Relaxed structures: F-43m SiC(110) on F-43m InP(110)

2 cells of SiC(110) on 1 of InP(110), with [001] along [1-10]; the film is strained by −4.3% and −4.3% in the plane and +1.6% along its normal. The learned potential PET-MAD placed the film on the substrate, for up to three pairs of terminations. DFT then relaxed up to 6 Å on each side of the interface, with the rest of the substrate held and the rest of the film rigid, and the same atoms of each slab alone.

The interface (24 C, 11 In, 11 P and 24 Si atoms), relaxed in r2SCAN+rVV10:
70
Lattice="4.162 0 0 0 5.886 0 0 0 53.76" pbc="T T F"
P 2.079 4.235 6.812
In 4.16 5.468 7.473
In 2.084 2.93 9.032
P 0.002 1.466 9.132
P 2.082 4.383 11.166
In 0.002 5.865 11.226
P 0 1.472 13.272
In 2.081 2.943 13.272
In 0 0 15.353
P 2.081 4.415 15.353
P 0 1.472 17.434
In 2.081 2.943 17.434
In 0 0 19.515
P 2.081 4.415 19.515
P 0 1.472 21.596
In 2.081 2.943 21.596
In 0.007 0.042 23.698
P 2.081 4.432 23.652
In 2.182 2.989 25.771
P 0.062 1.432 25.855
In 2.89 5.493 27.357
P 2.061 2.379 28.616
C 3.744 5.357 29.573
Si 0.527 1.026 29.792
C 3.451 2.405 29.818
Si 0.52 3.782 29.77
Si 2.633 5.353 31.237
C 1.514 3.89 31.345
C 1.519 0.929 31.361
Si 2.568 2.409 31.424
Si 0.514 0.921 32.917
C 3.621 2.412 32.933
Si 0.515 3.901 32.912
C 3.586 5.353 32.873
C 1.522 0.938 34.477
Si 2.595 2.411 34.483
C 1.522 3.885 34.474
Si 2.595 5.355 34.462
Si 0.514 0.94 36.038
C 3.602 2.411 36.038
Si 0.514 3.883 36.038
C 3.602 5.354 36.038
C 1.521 0.94 37.6
Si 2.595 2.411 37.601
C 1.521 3.883 37.6
Si 2.595 5.354 37.601
Si 0.514 0.94 39.163
C 3.602 2.411 39.163
Si 0.514 3.883 39.163
C 3.602 5.354 39.163
C 1.521 0.94 40.725
Si 2.595 2.411 40.725
C 1.521 3.883 40.725
Si 2.595 5.354 40.725
Si 0.516 0.939 42.289
C 3.605 2.41 42.28
Si 0.516 3.882 42.289
C 3.605 5.354 42.28
Si 2.593 2.411 43.827
Si 2.593 5.354 43.827
C 1.517 0.939 43.855
C 1.517 3.882 43.855
C 3.62 2.411 45.403
C 3.62 5.354 45.403
Si 0.521 0.94 45.456
Si 0.521 3.883 45.456
Si 2.384 2.413 46.753
Si 2.384 5.356 46.753
C 1.512 0.94 47.021
C 1.512 3.883 47.021

The strained slab of F-43m SiC(110) alone (24 C and 24 Si atoms), relaxed in r2SCAN+rVV10:
48
Lattice="4.162 0 0 0 5.886 0 0 0 30.72" pbc="T T F"
C 3.583 2.43 6.691
C 3.584 5.373 6.691
Si 0.321 0.959 6.962
Si 0.32 3.901 6.962
C 1.545 0.958 8.317
Si 2.608 2.43 8.266
C 1.545 3.902 8.317
Si 2.609 5.373 8.267
Si 0.519 0.961 9.9
C 3.604 2.431 9.875
Si 0.518 3.902 9.9
C 3.606 5.375 9.875
Si 2.608 2.431 11.447
Si 2.609 5.374 11.446
C 1.534 0.959 11.454
C 1.533 3.903 11.454
Si 0.523 0.959 13.017
C 3.611 2.43 13.017
Si 0.523 3.902 13.017
C 3.611 5.373 13.017
C 1.531 0.959 14.579
Si 2.604 2.43 14.579
C 1.531 3.902 14.579
Si 2.604 5.373 14.579
Si 0.523 0.959 16.142
C 3.611 2.43 16.142
Si 0.523 3.902 16.142
C 3.611 5.373 16.142
C 1.531 0.959 17.704
Si 2.604 2.43 17.704
C 1.531 3.902 17.704
Si 2.604 5.373 17.704
Si 0.525 0.958 19.267
C 3.614 2.429 19.258
Si 0.525 3.901 19.267
C 3.614 5.372 19.258
C 1.526 0.958 20.833
Si 2.602 2.43 20.806
C 1.526 3.901 20.833
Si 2.602 5.373 20.806
Si 0.53 0.959 22.435
C 3.629 2.43 22.382
Si 0.53 3.902 22.435
C 3.629 5.373 22.382
Si 2.393 2.432 23.731
Si 2.393 5.375 23.731
C 1.521 0.958 24
C 1.521 3.901 24
